Relaxed crystal structures

C2H6TeSBr4 (P-1), relaxed in r2SCAN+rVV10:
{"group": "P-1", "cell": {"a": 7.488, "b": 8.598, "c": 8.973, "alpha": 74.31, "beta": 85.74, "gamma": 67.28}, "sites": [["C", "2i", 0.0495, 0.3213, 0.3943], ["C", "2i", 0.2023, 0.3601, 0.7778], ["H", "2i", 0.0598, 0.6512, 0.5189], ["H", "2i", 0.118, 0.1811, 0.407], ["H", "2i", 0.1031, 0.3023, 0.7569], ["H", "2i", 0.1601, 0.3722, 0.403], ["H", "2i", 0.2828, 0.2836, 0.8867], ["H", "2i", 0.3018, 0.3652, 0.6832], ["Te", "2i", 0.3391, 0.7208, 0.8093], ["S", "2i", 0.0608, 0.5762, 0.7971], ["Br", "2i", 0.0247, 0.9899, 0.7883], ["Br", "2i", 0.3236, 0.6169, 0.1502], ["Br", "2i", 0.3787, 0.7608, 0.5162], ["Br", "2i", 0.4522, 0.0982, 0.1779]]}

Te4O9 (R-3), relaxed in r2SCAN:
{"group": "R-3", "cell": {"a": 9.369, "c": 14.919}, "sites": [["Te", "6c", 0, 0, 0.1832], ["Te", "18f", 0.0216, 0.2865, 0.5777], ["O", "18f", 0.0185, 0.1737, 0.2578], ["O", "18f", 0.0326, 0.7726, 0.5445], ["O", "18f", 0.0322, 0.1786, 0.8969]]}
